Relaxed structures from a DFT study of these cases:
- TiCl4 adsorbed on Cu2O(100) with 5.6 bridging OH per nm² (a model of copper's native oxide)
- the reaction TiCl4 → TiCl3* + Cl* (with one of the surface's OH pulled off it and onto the Ti, so that the unit has no bond to the surface) on Cu2O(100) with 5.6 bridging OH per nm² (a model of copper's native oxide)
- the reaction O-H* + TiCl4 → O-TiCl3* + HCl on Cu2O(100) with 5.6 bridging OH per nm² (a model of copper's native oxide)

They can include metastable forms and reference structures, such as a clean host or a free molecule. Learned potentials proposed many of the starting structures, and made any amorphous part.

A slab (Cu64H16O40), relaxed in r2SCAN+rVV10 with the first 56 atoms held:
120
Lattice="11.9648 0 0 0 11.9648 0 0 0 27.5" pbc="T T F"
H 2.984 0.804 6.008
H 8.967 0.816 6.012
H 5.975 3.802 6.002
H 11.955 3.81 6.005
H 2.991 6.791 6.003
H 8.97 6.787 6
H -0.001 9.783 6.015
H 5.982 9.79 6.003
O 5.976 2.989 6.521
O 11.957 2.994 6.521
O 2.989 5.976 6.522
O 8.971 5.975 6.521
O 5.98 8.975 6.521
O 11.962 8.967 6.53
O 2.984 11.954 6.526
O 8.966 11.963 6.525
Cu 1.565 0.014 7.71
Cu 4.402 0.014 7.711
Cu 7.549 0.019 7.712
Cu 10.384 0.017 7.71
Cu 1.411 3.013 7.706
Cu 4.558 3.011 7.706
Cu 7.394 3.013 7.707
Cu 10.54 3.014 7.707
Cu 1.57 6.001 7.706
Cu 4.406 5.999 7.708
Cu 7.552 5.999 7.706
Cu 10.388 6.001 7.708
Cu 1.416 8.988 7.714
Cu 4.563 8.997 7.706
Cu 7.397 8.995 7.708
Cu 10.542 8.988 7.713
O 5.975 0.001 8.656
O 2.984 2.988 8.651
O 8.967 2.99 8.653
O 5.98 5.982 8.652
O 11.962 5.983 8.652
O 2.992 8.972 8.655
O 8.968 8.971 8.656
O 11.957 11.963 8.655
Cu 2.983 1.487 9.714
Cu 5.978 1.505 9.71
Cu 8.969 1.488 9.714
Cu 11.958 1.503 9.708
Cu 2.985 4.491 9.708
Cu 5.98 4.481 9.716
Cu 8.97 4.493 9.71
Cu 11.96 4.482 9.714
Cu 2.989 7.469 9.715
Cu 5.978 7.486 9.708
Cu 8.969 7.469 9.718
Cu 11.961 7.485 9.71
Cu 2.986 10.476 9.71
Cu 5.977 10.464 9.718
Cu 8.969 10.476 9.71
Cu 11.958 10.46 9.715
O 5.973 2.99 10.792
O 11.957 2.99 10.789
O 2.993 5.977 10.788
O 8.974 5.977 10.793
O 5.98 8.971 10.788
O 11.96 8.97 10.792
O 2.99 11.962 10.79
O 8.971 11.963 10.792
Cu 1.481 2.984 11.868
Cu 4.48 2.985 11.867
Cu 7.462 2.985 11.87
Cu 10.466 2.985 11.865
Cu 1.505 5.975 11.866
Cu 4.483 5.973 11.865
Cu 7.486 5.974 11.871
Cu 10.471 5.98 11.861
Cu 1.491 8.967 11.862
Cu 4.494 8.967 11.867
Cu 7.471 8.967 11.862
Cu 10.471 8.965 11.87
Cu 1.502 11.958 11.867
Cu 4.481 11.961 11.866
Cu 7.484 11.96 11.87
Cu 10.467 11.954 11.86
O 2.98 2.983 12.929
O 8.964 2.982 12.932
O 0.006 5.982 12.926
O 5.984 5.974 12.928
O 2.994 8.965 12.924
O 8.968 8.964 12.928
O 0.001 11.948 12.926
O 5.983 11.96 12.928
Cu 2.981 1.412 13.876
Cu 9.011 1.412 13.885
Cu 5.993 1.566 13.876
Cu 11.938 1.56 13.867
Cu 5.993 4.403 13.876
Cu 11.941 4.406 13.868
Cu 2.981 4.555 13.876
Cu 9.016 4.554 13.884
Cu 2.994 7.396 13.876
Cu 8.988 7.387 13.868
Cu 5.995 7.547 13.874
Cu 0.018 7.554 13.876
Cu 0.015 10.377 13.875
Cu 5.995 10.387 13.874
Cu 2.993 10.535 13.875
Cu 8.983 10.541 13.867
O 0.006 2.983 15.046
O 5.968 2.985 15.059
O 2.925 5.977 15.052
O 8.996 5.976 15.066
O 5.966 8.967 15.057
O 11.939 8.966 15.068
O 2.923 11.954 15.052
O 8.985 11.953 15.065
H 3.701 0 15.622
H 6.776 2.985 15.588
H 11.166 2.984 15.576
H 3.704 5.966 15.621
H 9.822 6.01 15.566
H 0.779 8.967 15.601
H 6.772 8.967 15.587
H 9.807 11.919 15.57

A slab (Cl4Cu64H16O40Ti), relaxed in r2SCAN+rVV10 with the first 56 atoms held:
125
Lattice="11.9648 0 0 0 11.9648 0 0 0 27.5" pbc="T T F"
H 2.984 0.804 6.008
H 8.967 0.816 6.012
H 5.975 3.802 6.002
H 11.955 3.81 6.005
H 2.991 6.791 6.003
H 8.97 6.787 6
H -0.001 9.783 6.015
H 5.982 9.79 6.003
O 5.976 2.989 6.521
O 11.957 2.994 6.521
O 2.989 5.976 6.522
O 8.971 5.975 6.521
O 5.98 8.975 6.521
O 11.962 8.967 6.53
O 2.984 11.954 6.526
O 8.966 11.963 6.525
Cu 1.565 0.014 7.71
Cu 4.402 0.014 7.711
Cu 7.549 0.019 7.712
Cu 10.384 0.017 7.71
Cu 1.411 3.013 7.706
Cu 4.558 3.011 7.706
Cu 7.394 3.013 7.707
Cu 10.54 3.014 7.707
Cu 1.57 6.001 7.706
Cu 4.406 5.999 7.708
Cu 7.552 5.999 7.706
Cu 10.388 6.001 7.708
Cu 1.416 8.988 7.714
Cu 4.563 8.997 7.706
Cu 7.397 8.995 7.708
Cu 10.542 8.988 7.713
O 5.975 0.001 8.656
O 2.984 2.988 8.651
O 8.967 2.99 8.653
O 5.98 5.982 8.652
O 11.962 5.983 8.652
O 2.992 8.972 8.655
O 8.968 8.971 8.656
O 11.957 11.963 8.655
Cu 2.983 1.487 9.714
Cu 5.978 1.505 9.71
Cu 8.969 1.488 9.714
Cu 11.958 1.503 9.708
Cu 2.985 4.491 9.708
Cu 5.98 4.481 9.716
Cu 8.97 4.493 9.71
Cu 11.96 4.482 9.714
Cu 2.989 7.469 9.715
Cu 5.978 7.486 9.708
Cu 8.969 7.469 9.718
Cu 11.961 7.485 9.71
Cu 2.986 10.476 9.71
Cu 5.977 10.464 9.718
Cu 8.969 10.476 9.71
Cu 11.958 10.46 9.715
O 5.973 2.99 10.793
O 11.955 2.988 10.789
O 2.995 5.977 10.787
O 8.96 5.977 10.793
O 5.971 8.971 10.788
O 11.946 8.971 10.788
O 2.962 11.962 10.792
O 9.009 11.963 10.793
Cu 4.467 11.963 11.846
Cu 7.493 11.959 11.832
Cu 10.491 0.001 11.89
Cu 1.445 2.989 11.907
Cu 4.472 3.006 11.856
Cu 7.472 2.996 11.859
Cu 10.49 2.988 11.898
Cu 1.499 5.965 11.853
Cu 4.476 5.976 11.877
Cu 7.473 5.977 11.877
Cu 10.458 5.96 11.86
Cu 4.475 8.95 11.854
Cu 1.462 8.964 11.873
Cu 7.462 8.957 11.863
Cu 10.452 8.962 11.857
Cu 1.498 11.963 11.904
O 2.973 3.004 12.925
O 8.971 3.005 12.928
O 0.003 5.912 12.909
O 5.974 5.978 12.943
O 8.96 8.945 12.926
O 2.973 8.957 12.915
O 5.984 11.96 12.883
O 0.013 0.031 12.978
Cu 3.089 1.421 13.838
Cu 5.965 1.562 13.844
Cu 11.844 7.489 13.84
Cu 5.96 10.392 13.846
Cu 3.105 10.542 13.824
Cu 8.872 1.432 13.866
Cu 11.866 1.659 13.881
Cu 11.925 4.309 13.86
Cu 5.955 4.404 13.884
Cu 2.943 4.565 13.889
Cu 8.927 4.566 13.893
Cu 2.936 7.401 13.885
Cu 8.941 7.381 13.891
Cu 5.948 7.554 13.885
Cu 11.828 10.4 13.883
Cu 8.877 10.52 13.864
O 5.878 2.967 15.042
O 11.613 8.922 14.967
O 5.866 8.989 15.046
O 8.659 11.959 14.989
O 2.813 5.985 15.056
O 8.844 5.973 15.083
O 3.096 11.962 15.057
H 3.886 0.003 15.613
H 6.649 2.959 15.622
Cl 11.83 3.002 15.559
H 6.639 8.995 15.625
H 3.539 5.986 15.691
H 9.613 5.97 15.667
H 0.256 8.904 15.719
H 9.286 11.955 15.727
H 1.834 11.829 15.794
O 0.919 11.666 16.246
Ti 0.312 11.298 17.818
Cl 10.114 11.801 17.894
Cl 0.657 9.131 18.138
Cl 1.452 0.474 19.299

A slab (Cu64H16O40), relaxed in r2SCAN+rVV10 with the first 56 atoms held:
120
Lattice="11.9648 0 0 0 11.9648 0 0 0 27.5" pbc="T T F"
H 2.984 0.804 6.008
H 8.967 0.816 6.012
H 5.975 3.802 6.002
H 11.955 3.81 6.005
H 2.991 6.791 6.003
H 8.97 6.787 6
H -0.001 9.783 6.015
H 5.982 9.79 6.003
O 5.976 2.989 6.521
O 11.957 2.994 6.521
O 2.989 5.976 6.522
O 8.971 5.975 6.521
O 5.98 8.975 6.521
O 11.962 8.967 6.53
O 2.984 11.954 6.526
O 8.966 11.963 6.525
Cu 1.565 0.014 7.71
Cu 4.402 0.014 7.711
Cu 7.549 0.019 7.712
Cu 10.384 0.017 7.71
Cu 1.411 3.013 7.706
Cu 4.558 3.011 7.706
Cu 7.394 3.013 7.707
Cu 10.54 3.014 7.707
Cu 1.57 6.001 7.706
Cu 4.406 5.999 7.708
Cu 7.552 5.999 7.706
Cu 10.388 6.001 7.708
Cu 1.416 8.988 7.714
Cu 4.563 8.997 7.706
Cu 7.397 8.995 7.708
Cu 10.542 8.988 7.713
O 5.975 0.001 8.656
O 2.984 2.988 8.651
O 8.967 2.99 8.653
O 5.98 5.982 8.652
O 11.962 5.983 8.652
O 2.992 8.972 8.655
O 8.968 8.971 8.656
O 11.957 11.963 8.655
Cu 2.983 1.487 9.714
Cu 5.978 1.505 9.71
Cu 8.969 1.488 9.714
Cu 11.958 1.503 9.708
Cu 2.985 4.491 9.708
Cu 5.98 4.481 9.716
Cu 8.97 4.493 9.71
Cu 11.96 4.482 9.714
Cu 2.989 7.469 9.715
Cu 5.978 7.486 9.708
Cu 8.969 7.469 9.718
Cu 11.961 7.485 9.71
Cu 2.986 10.476 9.71
Cu 5.977 10.464 9.718
Cu 8.969 10.476 9.71
Cu 11.958 10.46 9.715
O 0.002 2.99 10.79
O 5.985 2.99 10.79
O 2.982 5.977 10.789
O 8.952 5.978 10.793
O 0 8.97 10.793
O 5.98 8.971 10.789
O 2.983 11.962 10.791
O 8.97 11.962 10.788
Cu 1.499 2.985 11.858
Cu 4.497 2.99 11.867
Cu 7.476 2.989 11.866
Cu 10.477 2.983 11.865
Cu 1.482 5.973 11.853
Cu 4.472 5.973 11.866
Cu 7.461 5.971 11.869
Cu 10.445 5.977 11.867
Cu 1.497 8.969 11.861
Cu 4.492 8.964 11.867
Cu 7.472 8.966 11.865
Cu 10.474 8.966 11.868
Cu 1.495 11.958 11.868
Cu 4.478 11.957 11.862
Cu 7.481 11.958 11.863
Cu 10.461 11.958 11.862
O 2.997 2.981 12.927
O 8.979 2.985 12.928
O 5.964 5.971 12.936
O 11.949 5.975 12.925
O 2.994 8.969 12.93
O 8.974 8.964 12.928
O 5.981 11.956 12.921
O 11.959 11.955 12.927
Cu 2.998 1.409 13.875
Cu 8.983 1.412 13.876
Cu 5.995 1.558 13.876
Cu 11.96 1.568 13.866
Cu 0.021 4.403 13.878
Cu 5.981 4.4 13.882
Cu 2.95 4.549 13.88
Cu 8.971 4.557 13.875
Cu 2.943 7.4 13.883
Cu 8.967 7.393 13.875
Cu 0.025 7.544 13.879
Cu 5.979 7.545 13.879
Cu -0.001 10.379 13.868
Cu 5.982 10.388 13.873
Cu 2.995 10.542 13.877
Cu 8.982 10.537 13.875
O 5.939 2.975 15.056
O 11.953 2.982 15.062
O 2.976 5.973 15.057
O 8.932 5.975 15.059
O 5.923 8.97 15.052
O 11.952 8.965 15.064
O 2.943 11.959 15.063
O 8.947 11.956 15.058
H 0.808 2.948 15.57
H 6.73 2.984 15.609
H 2.181 5.97 15.602
H 9.736 5.977 15.593
H 0.807 8.997 15.573
H 6.709 8.966 15.611
H 3.742 11.958 15.605
H 9.75 11.956 15.592

A slab (Cl3Cu64H15O40Ti), relaxed in r2SCAN+rVV10 with the first 56 atoms held:
123
Lattice="11.9648 0 0 0 11.9648 0 0 0 27.5" pbc="T T F"
H 2.984 0.804 6.008
H 8.967 0.816 6.012
H 5.975 3.802 6.002
H 11.955 3.81 6.005
H 2.991 6.791 6.003
H 8.97 6.787 6
H -0.001 9.783 6.015
H 5.982 9.79 6.003
O 5.976 2.989 6.521
O 11.957 2.994 6.521
O 2.989 5.976 6.522
O 8.971 5.975 6.521
O 5.98 8.975 6.521
O 11.962 8.967 6.53
O 2.984 11.954 6.526
O 8.966 11.963 6.525
Cu 1.565 0.014 7.71
Cu 4.402 0.014 7.711
Cu 7.549 0.019 7.712
Cu 10.384 0.017 7.71
Cu 1.411 3.013 7.706
Cu 4.558 3.011 7.706
Cu 7.394 3.013 7.707
Cu 10.54 3.014 7.707
Cu 1.57 6.001 7.706
Cu 4.406 5.999 7.708
Cu 7.552 5.999 7.706
Cu 10.388 6.001 7.708
Cu 1.416 8.988 7.714
Cu 4.563 8.997 7.706
Cu 7.397 8.995 7.708
Cu 10.542 8.988 7.713
O 5.975 0.001 8.656
O 2.984 2.988 8.651
O 8.967 2.99 8.653
O 5.98 5.982 8.652
O 11.962 5.983 8.652
O 2.992 8.972 8.655
O 8.968 8.971 8.656
O 11.957 11.963 8.655
Cu 2.983 1.487 9.714
Cu 5.978 1.505 9.71
Cu 8.969 1.488 9.714
Cu 11.958 1.503 9.708
Cu 2.985 4.491 9.708
Cu 5.98 4.481 9.716
Cu 8.97 4.493 9.71
Cu 11.96 4.482 9.714
Cu 2.989 7.469 9.715
Cu 5.978 7.486 9.708
Cu 8.969 7.469 9.718
Cu 11.961 7.485 9.71
Cu 2.986 10.476 9.71
Cu 5.977 10.464 9.718
Cu 8.969 10.476 9.71
Cu 11.958 10.46 9.715
O 5.991 2.991 10.79
O 11.943 2.991 10.788
O 2.987 5.977 10.787
O 8.966 5.978 10.794
O 5.991 8.97 10.789
O 11.944 8.969 10.791
O 2.969 11.962 10.795
O 8.982 11.962 10.79
Cu 4.488 2.943 11.844
Cu 4.489 9.009 11.844
Cu 1.475 2.944 11.852
Cu 7.472 2.985 11.88
Cu 10.461 2.986 11.875
Cu 1.494 5.977 11.857
Cu 4.474 5.975 11.866
Cu 7.472 5.974 11.868
Cu 10.456 5.975 11.872
Cu 1.476 9.008 11.853
Cu 7.471 8.966 11.88
Cu 10.46 8.969 11.876
Cu 1.481 11.961 11.88
Cu 4.47 11.956 11.865
Cu 7.492 11.958 11.864
Cu 10.458 11.963 11.888
O 2.985 2.916 12.9
O 8.97 2.982 12.945
O 0.001 5.975 12.925
O 5.972 5.976 12.928
O 2.986 9.028 12.9
O 8.969 8.967 12.945
O 5.985 11.954 12.913
O 11.953 0.003 12.958
Cu 2.979 4.554 13.74
Cu 2.975 7.381 13.727
Cu 2.944 1.379 13.906
Cu 8.938 1.412 13.894
Cu 5.911 1.545 13.88
Cu 0.012 1.571 13.914
Cu 0.003 4.416 13.893
Cu 5.887 4.405 13.875
Cu 8.929 4.552 13.891
Cu 8.928 7.398 13.891
Cu 5.89 7.55 13.872
Cu 11.959 7.542 13.881
Cu 5.908 10.401 13.883
Cu 11.962 10.393 13.903
Cu 8.939 10.539 13.893
Cu 2.938 10.565 13.904
O 2.926 5.969 14.909
O 5.718 2.973 15.026
O 5.715 8.974 15.032
O 11.898 3.005 15.071
O 8.83 5.975 15.058
O 11.881 8.956 15.054
O 2.829 11.954 15.115
O 8.855 11.957 15.071
H 9.629 11.957 15.648
H 0.67 3.034 15.696
H 6.397 3.005 15.71
H 9.584 5.975 15.66
H 0.664 8.935 15.669
H 6.397 8.943 15.713
H 3.588 11.947 15.71
Ti 3.208 6.129 16.617
Cl 5.391 5.957 16.955
Cl 2.421 8.118 17.252
Cl 2.084 4.46 17.561

A slab (Cl4Cu64H16O40Ti), relaxed in r2SCAN+rVV10 with the first 56 atoms held:
125
Lattice="11.9648 0 0 0 11.9648 0 0 0 27.5" pbc="T T F"
H 2.984 0.804 6.008
H 8.967 0.816 6.012
H 5.975 3.802 6.002
H 11.955 3.81 6.005
H 2.991 6.791 6.003
H 8.97 6.787 6
H -0.001 9.783 6.015
H 5.982 9.79 6.003
O 5.976 2.989 6.521
O 11.957 2.994 6.521
O 2.989 5.976 6.522
O 8.971 5.975 6.521
O 5.98 8.975 6.521
O 11.962 8.967 6.53
O 2.984 11.954 6.526
O 8.966 11.963 6.525
Cu 1.565 0.014 7.71
Cu 4.402 0.014 7.711
Cu 7.549 0.019 7.712
Cu 10.384 0.017 7.71
Cu 1.411 3.013 7.706
Cu 4.558 3.011 7.706
Cu 7.394 3.013 7.707
Cu 10.54 3.014 7.707
Cu 1.57 6.001 7.706
Cu 4.406 5.999 7.708
Cu 7.552 5.999 7.706
Cu 10.388 6.001 7.708
Cu 1.416 8.988 7.714
Cu 4.563 8.997 7.706
Cu 7.397 8.995 7.708
Cu 10.542 8.988 7.713
O 5.975 0.001 8.656
O 2.984 2.988 8.651
O 8.967 2.99 8.653
O 5.98 5.982 8.652
O 11.962 5.983 8.652
O 2.992 8.972 8.655
O 8.968 8.971 8.656
O 11.957 11.963 8.655
Cu 2.983 1.487 9.714
Cu 5.978 1.505 9.71
Cu 8.969 1.488 9.714
Cu 11.958 1.503 9.708
Cu 2.985 4.491 9.708
Cu 5.98 4.481 9.716
Cu 8.97 4.493 9.71
Cu 11.96 4.482 9.714
Cu 2.989 7.469 9.715
Cu 5.978 7.486 9.708
Cu 8.969 7.469 9.718
Cu 11.961 7.485 9.71
Cu 2.986 10.476 9.71
Cu 5.977 10.464 9.718
Cu 8.969 10.476 9.71
Cu 11.958 10.46 9.715
O 2.933 0.002 10.792
O 9.003 0 10.793
O 5.946 2.989 10.793
O 11.94 2.99 10.784
O 3.004 5.975 10.786
O 9.002 5.972 10.794
O 0.016 8.971 10.787
O 5.947 8.971 10.786
Cu 4.433 2.995 11.849
Cu 7.459 2.97 11.845
Cu 7.45 8.921 11.843
Cu 10.48 8.925 11.849
Cu 7.476 11.943 11.824
Cu 10.498 2.971 11.912
Cu 7.505 5.95 11.865
Cu 1.52 6.013 11.866
Cu 4.496 5.956 11.865
Cu 10.51 6.003 11.858
Cu 1.484 8.963 11.895
Cu 4.469 8.978 11.879
Cu 1.46 11.906 11.892
Cu 10.488 11.903 11.891
Cu 4.431 11.959 11.862
Cu 1.367 3.01 11.973
O 2.933 2.997 12.922
O 8.964 2.952 12.899
O 6.003 5.938 12.922
O 0.039 5.996 12.922
O 8.963 8.865 12.879
O 5.964 11.927 12.873
O 2.983 8.995 12.96
O 11.961 11.887 12.985
Cu 11.789 1.761 13.64
Cu 11.758 4.222 13.696
Cu 3.058 1.393 13.821
Cu 8.964 1.365 13.838
Cu 5.967 1.518 13.844
Cu 5.977 10.365 13.845
Cu 8.886 10.425 13.83
Cu 6.012 4.364 13.866
Cu 9 4.505 13.886
Cu 3.053 4.551 13.89
Cu 8.983 7.337 13.893
Cu 3.068 7.421 13.897
Cu 5.975 7.518 13.864
Cu 11.879 7.543 13.889
Cu 11.835 10.322 13.921
Cu 2.902 10.56 13.912
O 8.699 11.872 14.93
O 5.968 2.931 15.023
O 3.066 5.984 15.042
O 5.898 8.95 15.03
O 2.778 0.033 15.084
O 8.904 5.923 15.061
O 11.643 8.914 15.096
O 0.638 1.66 15.444
H 1.249 0.888 15.514
H 6.763 2.904 15.575
H 3.848 5.979 15.607
H 6.668 8.956 15.613
H 9.666 5.879 15.655
H 9.325 11.857 15.674
H 3.473 0.006 15.753
H 0.346 8.928 15.791
Cl 11.926 4.453 15.919
Cl 9.232 2.764 16.57
Ti 11.437 2.208 16.774
Cl 10.949 0.017 17.235
Cl 0.436 2.66 18.692
